Relaxed structures from a DFT study of the gas-phase reaction H2O + Si(O)(OSiH3)2 → Si(OH)2(OSiH3)2; second reactant: a molecular model of a silanone, surface modeled: silica

They can include metastable forms and fragments. Learned potentials proposed many of the starting structures.

The reactants' complex (8 H, 4 O and 3 Si atoms, singlet), relaxed in ωB97X-D3(BJ):
15
pbc="F F F"
O 0.36 1.031 1.642
H 1.145 1.585 1.507
H 0.572 0.352 2.312
O 0.044 -1.478 0.927
Si -0.027 -0.154 0.171
O -1.398 0.519 -0.362
Si -2.972 0.115 -0.057
H -3.816 1.164 -0.678
H -3.215 0.087 1.408
H -3.293 -1.205 -0.648
O 1.167 0.366 -0.809
Si 2.545 -0.436 -1.252
H 2.225 -1.757 -1.84
H 3.235 0.414 -2.253
H 3.426 -0.604 -0.067
